Relaxed surfaces of Ba5O4 (I4/m)

Miller indices refer to the conventional cell with roughly a = 8.9 Å, c = 5.6 Å. A slab's termination, or an adsorbate's site, needn't be the most stable one. Unless it was free, the lattice is the bulk crystal's, which may come from another functional.

A (100) slab (30 Ba and 24 O atoms), relaxed in r2SCAN:
54
Lattice="8.8653 0 0 0 11.1421 0 0 0 29.0979" pbc="T T F"
Ba 8.354 11.104 7.798
Ba 5.853 3.118 8.846
Ba 5.942 8.122 8.876
O 6.163 10.885 8.922
O 5.593 5.56 9.308
Ba 3.08 5.738 9.294
Ba 3.559 11.113 9.285
O 3.572 2.591 9.851
O 3.557 8.321 9.889
O 0.657 11.138 10.07
Ba 1.037 2.752 10.465
Ba 1.005 8.443 10.625
O 1.054 5.602 10.866
Ba 7.273 5.573 11.24
Ba 7.146 0.02 11.298
O 6.979 2.816 11.261
O 7.043 8.312 11.345
Ba 4.371 2.833 12.286
Ba 4.439 8.303 12.315
O 1.651 2.734 13.039
O 1.718 8.408 13.237
Ba 1.62 5.516 13.305
Ba 1.661 0.052 13.414
Ba 7.825 2.808 13.85
Ba 7.854 8.34 13.929
O 7.954 11.127 14.049
O 7.962 5.584 14.139
O 5.336 2.773 14.959
O 5.344 8.371 15.049
Ba 5.444 0.017 15.169
Ba 5.472 5.548 15.247
Ba 2.772 8.305 15.684
Ba 2.813 2.84 15.793
O 2.715 11.09 15.861
O 2.782 5.622 16.059
Ba 8.859 0.054 16.783
Ba 0.061 5.523 16.812
O 6.254 0.045 17.753
O 6.319 5.541 17.837
Ba 6.152 8.337 17.8
Ba 6.025 2.784 17.858
O 3.379 2.754 18.232
Ba 3.428 11.056 18.473
Ba 3.396 5.604 18.633
O 3.776 8.361 19.028
O 0.876 0.036 19.209
O 0.861 5.765 19.247
Ba 1.353 2.619 19.804
O 7.705 2.796 19.79
Ba 0.873 8.385 19.813
Ba 7.356 0.235 20.222
O 7.135 8.613 20.176
Ba 7.445 5.239 20.252
Ba 4.944 8.395 21.3

A (001) slab (20 Ba and 16 O atoms), relaxed in r2SCAN:
36
Lattice="8.8653 0 0 0 8.8653 0 0 0 24.1565" pbc="T T F"
Ba 0 0 7.69
Ba 3.353 1.602 7.825
Ba 7.263 3.353 7.825
Ba 1.602 5.512 7.825
Ba 5.512 7.263 7.825
O 6.313 0.864 8.139
O 0.864 2.552 8.139
O 8.001 6.313 8.139
O 2.552 8.001 8.139
O 3.545 1.8 10.436
O 7.066 3.545 10.436
O 1.8 5.321 10.436
O 5.321 7.066 10.436
Ba 4.433 4.433 10.528
Ba 6.093 0.999 10.655
Ba 0.999 2.772 10.655
Ba 7.866 6.093 10.655
Ba 2.772 7.866 10.655
Ba 3.433 1.661 13.502
Ba 7.205 3.433 13.502
Ba 1.661 5.432 13.502
Ba 5.432 7.205 13.502
Ba 0 0 13.629
O 6.232 0.888 13.72
O 0.888 2.633 13.72
O 7.977 6.232 13.72
O 2.633 7.977 13.72
O 3.568 1.88 16.017
O 6.985 3.568 16.017
O 1.88 5.297 16.017
O 5.297 6.985 16.017
Ba 6.035 1.079 16.331
Ba 1.079 2.831 16.331
Ba 7.786 6.035 16.331
Ba 2.831 7.786 16.331
Ba 4.433 4.433 16.467

A (321) slab (25 Ba and 20 O atoms), relaxed in r2SCAN with the first 15 atoms held:
45
Lattice="6.8597 0 0 1.2042 14.1876 0 0 0 26.3019" pbc="T T F"
Ba 1.308 3.817 11.366
O 5.781 12.727 11.571
Ba 2.306 7.567 11.654
Ba 3.496 11.188 12.399
O 6.881 6.028 12.481
Ba 3.29 0.75 12.687
O 1.196 9.784 12.935
Ba 4.598 4.567 13.151
O 2.343 13.538 13.367
Ba 5.905 8.384 13.615
O 2.314 3.106 13.821
Ba 6.903 12.134 13.903
Ba 6.889 1.567 14.648
O 4.619 10.595 14.731
Ba 1.027 5.317 14.936
Ba 1.237 6.228 7.729
Ba 0.612 2.117 7.89
Ba 2.615 9.95 8.192
O 7.001 4.418 9.014
O 5.578 1.115 9.095
Ba 4.806 13.554 9.078
Ba 4.29 3.223 9.288
O 1.076 8.103 9.373
O 3.89 11.209 9.665
O 2.136 1.475 9.871
Ba 5.594 6.592 10.17
Ba 6.218 10.278 10.28
Ba 1.198 14.073 10.818
O 3.474 5.19 10.914
O 4.714 8.66 11.512
O 4.481 0.474 14.79
O 5.721 3.944 15.388
Ba 2.342 9.249 15.484
Ba 4.181 13.044 16.022
Ba 3.601 2.543 16.132
O 7.059 7.659 16.431
O 6.509 12.113 16.637
O 1.26 1.031 16.929
Ba 4.905 5.911 17.014
O 3.617 8.019 17.207
Ba 5.593 9.768 17.224
O 2.194 4.716 17.287
Ba 7.784 13.372 18.11
Ba 1.723 7.017 18.412
Ba 1.099 2.906 18.573

A (101) slab (15 Ba and 12 O atoms), relaxed in r2SCAN:
27
Lattice="6.8597 0 0 1.1311 6.7658 0 0 0 28.8985" pbc="T T F"
Ba 6.986 4.027 7.912
Ba 3.7 1.549 8.758
O 5.921 6.072 8.89
O 2.028 4.322 9.482
Ba 0.178 0.167 9.624
O 5.748 2.648 9.911
Ba 4.363 4.962 10.553
O 2.463 0.902 11.019
Ba 1.119 3.161 11.561
Ba 4.535 1.665 12.607
O 3.425 4.042 13.106
Ba 2.431 6.564 13.589
O 6.843 2.312 14.068
Ba 5.729 4.85 14.449
O 3.483 0.623 14.831
Ba 2.167 3.137 15.31
O 1.172 5.659 15.792
Ba 5.791 1.27 16.292
Ba 3.479 6.54 17.338
O 1.003 2.033 17.88
Ba 7.095 4.739 18.346
O 4.578 0.287 18.988
Ba 3.288 2.768 19.274
O 2.57 5.379 19.416
O 5.536 3.629 20.008
Ba 6.626 1.386 20.14
Ba 4.471 5.673 20.986

A (310) slab (20 Ba and 16 O atoms), relaxed in r2SCAN with the first 18 atoms held:
36
Lattice="5.571 0 0 2.7855 14.0173 0 0 0 24.5138" pbc="T T F"
Ba 5.571 5.549 10.703
Ba 5.571 0.152 10.798
O 5.571 2.806 10.844
O 2.786 5.604 10.866
Ba 2.786 8.259 10.913
O 5.571 8.422 10.858
Ba 5.571 11.214 10.855
O 5.571 14.006 10.853
Ba 2.786 2.861 11.007
Ba 5.571 13.96 13.507
Ba 5.571 8.562 13.601
O 5.571 11.216 13.647
Ba 5.571 2.652 13.716
O 2.786 2.815 13.661
Ba 2.786 5.607 13.659
O 2.786 8.399 13.656
O 2.786 14.015 13.67
Ba 2.786 11.271 13.81
Ba 2.786 11.159 7.76
Ba 2.786 5.845 7.913
Ba 5.571 2.874 8.028
Ba 5.571 13.739 8.092
O 5.571 5.456 8.23
Ba 5.571 8.517 8.154
O 2.786 8.343 8.308
O 5.571 11.136 8.271
O 2.786 13.705 8.301
O 5.571 3.116 16.213
O 2.786 5.685 16.242
O 5.571 8.477 16.206
O 2.786 11.365 16.283
Ba 2.786 3.082 16.421
Ba 2.786 8.303 16.36
Ba 2.786 13.947 16.486
Ba 5.571 10.976 16.601
Ba 5.571 5.662 16.754

A (112) slab (25 Ba and 20 O atoms), relaxed in r2SCAN:
45
Lattice="6.8597 0 0 0 12.5374 0 0 0 28.9057" pbc="T T F"
Ba 4.21 1.087 7.882
Ba 5.977 9.144 8.685
O 4.968 11.442 8.794
Ba 0.481 12.43 9.216
O 6.029 2.05 9.275
Ba 1.095 3.537 9.702
O 2.596 1.367 10
O 1.13 9.849 10.067
Ba 2.498 7.495 10.401
Ba 3.436 11.138 10.757
O 4.718 8.762 11.02
O 3.47 5.121 11.24
Ba 4.553 2.692 11.283
Ba 5.733 6.237 11.638
O 0.084 3.765 12.306
Ba 0.032 9.795 12.412
O 1.377 7.554 12.767
Ba 1.339 1.272 12.991
Ba 2.174 5.049 13.367
O 2.297 11.262 13.593
O 3.485 2.455 13.938
Ba 3.409 8.915 14.1
Ba 4.598 0 14.453
Ba 5.786 3.623 14.806
O 5.71 10.083 14.968
O 0.039 1.276 15.313
Ba 0.162 7.488 15.539
Ba 0.996 11.265 15.915
O 0.959 4.983 16.139
Ba 2.304 2.743 16.494
O 2.251 8.772 16.6
Ba 3.462 6.301 17.267
Ba 4.642 9.845 17.623
O 5.725 7.417 17.666
O 4.477 3.776 17.886
Ba 5.759 1.4 18.149
Ba 6.697 5.043 18.504
O 1.205 2.689 18.839
O 6.599 11.17 18.906
Ba 1.24 9 19.204
O 3.166 10.487 19.63
Ba 1.854 0.108 19.69
O 4.227 1.096 20.111
Ba 3.218 3.393 20.22
Ba 4.985 11.45 21.024

A (112) slab (35 Ba and 28 O atoms), relaxed in r2SCAN:
63
Lattice="6.8597 0 0 0 12.5374 0 0 0 33.9967" pbc="T T F"
Ba 4.182 1.096 7.926
Ba 5.936 9.142 8.728
O 4.962 11.445 8.797
Ba 0.456 12.433 9.224
O 6.006 2.045 9.297
Ba 1.088 3.549 9.72
O 2.581 1.36 10.039
O 1.097 9.853 10.076
Ba 2.47 7.479 10.424
Ba 3.395 11.155 10.783
O 4.671 8.759 11.078
O 3.446 5.134 11.235
Ba 4.556 2.715 11.327
Ba 5.711 6.231 11.701
O 0.106 3.764 12.203
Ba 0.022 9.813 12.429
O 1.305 7.545 12.804
Ba 1.315 1.295 12.984
Ba 2.114 5.019 13.388
O 2.35 11.296 13.475
O 3.466 2.434 13.972
Ba 3.4 8.921 13.999
Ba 4.59 12.526 14.468
Ba 5.708 3.598 14.977
O 5.726 10.018 14.995
O 0.077 1.276 15.385
Ba 0.137 7.531 15.552
Ba 1.025 11.276 15.904
O 1.148 5.025 16.062
Ba 2.285 2.649 16.477
O 2.318 8.783 16.476
Ba 3.466 6.269 16.998
O 4.614 3.755 17.521
Ba 4.648 9.888 17.52
O 5.785 7.512 17.934
Ba 5.908 1.262 18.093
Ba 6.796 5.007 18.445
O 6.856 11.261 18.612
O 1.206 2.519 19.001
Ba 1.224 8.94 19.02
Ba 2.343 0.012 19.529
Ba 3.533 3.617 19.998
O 3.467 10.103 20.024
O 4.583 1.241 20.522
Ba 4.819 7.518 20.609
Ba 5.618 11.242 21.013
O 5.628 4.993 21.192
Ba 0.051 2.724 21.568
O 6.826 8.774 21.794
Ba 1.222 6.307 22.296
Ba 2.376 9.823 22.67
O 3.487 7.403 22.762
O 2.262 3.779 22.918
Ba 3.538 1.382 23.214
Ba 4.463 5.059 23.573
O 5.836 2.685 23.921
O 4.351 11.177 23.958
Ba 5.844 8.988 24.277
O 0.927 10.492 24.7
Ba 6.477 0.105 24.773
O 1.971 1.092 25.199
Ba 0.997 3.395 25.269
Ba 2.751 11.441 26.071

A (110) slab (20 Ba and 16 O atoms), relaxed in r2SCAN with the first 10 atoms held:
36
Lattice="6.8597 0 0 2.3353 10.1821 0 0 0 28.3374" pbc="T T F"
O 3.445 1.531 12.922
Ba 2.159 4.007 12.898
O 8.043 6.622 12.922
Ba 6.756 9.098 12.898
Ba 5.729 2.546 14.169
Ba 3.466 7.637 14.169
Ba 2.439 1.084 15.439
O 1.152 3.56 15.415
Ba 7.036 6.175 15.439
O 5.75 8.651 15.415
Ba 0.511 0.499 7.847
Ba 1.954 4.248 8.613
Ba 6.383 8.414 8.947
O 2.116 1.662 9.271
O 7.509 6.257 9.461
O 8.326 9.931 9.907
Ba 4.532 2.092 10.394
O 3.448 4.65 10.627
Ba 2.627 7.222 10.671
O 5.091 8.264 11.182
Ba 5.937 5.489 11.292
Ba 1.204 0.715 11.407
O 6.708 2.965 11.982
O 2.487 7.217 16.355
Ba 7.991 9.467 16.931
Ba 3.258 4.693 17.045
O 4.104 1.918 17.156
Ba 6.568 2.96 17.666
O 5.747 5.532 17.71
Ba 4.663 8.09 17.944
O 0.869 0.251 18.431
O 1.686 3.925 18.876
O 7.079 8.521 19.067
Ba 2.812 1.768 19.39
Ba 7.241 5.934 19.725
Ba 8.684 9.683 20.49

A (110) slab (30 Ba and 24 O atoms), relaxed in r2SCAN with the first 8 atoms held:
54
Lattice="6.8597 0 0 2.3353 10.1821 0 0 0 34.6061" pbc="T T F"
O 4.59 2.039 16.667
O 2.327 7.13 16.667
Ba 3.437 4.575 16.838
Ba 8.034 9.666 16.838
Ba 6.889 3.061 17.769
Ba 4.627 8.152 17.769
O 1.139 0.506 17.939
O 5.737 5.597 17.939
Ba 0.735 0.596 7.706
Ba 2.179 4.362 8.525
Ba 6.604 8.452 8.791
O 2.303 1.755 9.161
O 7.741 6.333 9.411
O 8.549 9.992 9.686
Ba 4.677 2.061 10.311
O 3.613 4.706 10.547
Ba 2.778 7.407 10.691
O 5.284 8.26 10.943
Ba 6.031 5.523 11.133
Ba 1.317 0.835 11.304
O 6.857 3.05 11.843
Ba 2.263 4.131 12.698
O 3.55 1.56 12.804
Ba 6.682 8.996 12.906
O 8.25 6.703 13.013
Ba 5.755 2.553 14.067
Ba 3.393 7.612 14.384
Ba 2.471 1.17 15.359
Ba 7.022 6.102 15.432
O 5.782 8.664 15.436
O 1.189 3.572 15.459
O 2.277 4.065 19.147
Ba 3.304 1.535 19.175
Ba 7.855 6.466 19.247
O 6.88 9.155 19.17
Ba 0.074 0.025 20.223
Ba 4.571 5.084 20.54
O 2.076 0.934 21.593
Ba 5.979 8.822 21.7
O 6.776 6.076 21.802
Ba 1.204 3.506 21.909
O 3.469 4.586 22.764
Ba 2.149 6.802 23.302
Ba 4.295 2.113 23.473
O 7.378 9.559 23.663
Ba 0.688 0.23 23.916
O 6.713 2.931 24.059
Ba 5.649 5.575 24.295
O 4.112 7.827 24.92
O 2.585 1.304 25.195
O 8.023 5.882 25.445
Ba 6.057 9.366 25.815
Ba 1.287 3.274 26.081
Ba 2.732 7.041 26.9

A (121) slab (20 Ba and 16 O atoms), relaxed in r2SCAN with the first 13 atoms held:
36
Lattice="6.8597 0 0 3.3933 9.88 0 0 0 28.6665" pbc="T T F"
O 3.401 1.959 12.74
O 6.839 3.928 12.737
O 6.808 7.877 12.753
O 3.385 9.847 12.75
Ba 1.101 2.05 14.24
Ba 8.094 9.806 14.306
Ba 7.814 5.934 14.415
Ba 4.524 7.87 14.36
Ba 4.554 3.811 14.481
O 5.677 1.932 15.983
O 2.254 3.902 15.981
O 5.663 5.894 15.97
O 9.101 7.863 15.968
Ba 3.492 9.7 7.935
Ba 2.929 4.855 7.974
Ba 6.935 7.861 8.072
O 8.367 9.565 9.438
O 8.12 6.091 9.481
O 4.812 8.219 9.489
O 4.267 4.171 9.897
Ba 5.368 2.006 10.847
Ba 5.862 5.812 10.949
Ba 9.278 7.872 11.059
Ba 2.139 3.847 11.235
Ba 5.719 9.758 11.314
Ba 3.318 6.017 17.445
Ba 3.42 1.992 17.563
Ba 6.393 0 17.772
Ba 6.501 7.653 17.816
Ba 7.097 3.83 17.923
O 1.291 1.633 18.756
O 8.104 6.037 18.852
O 4.166 8.152 19.262
O 7.636 9.383 19.355
Ba 2.126 0.152 20.537
Ba 8.993 7.498 20.621
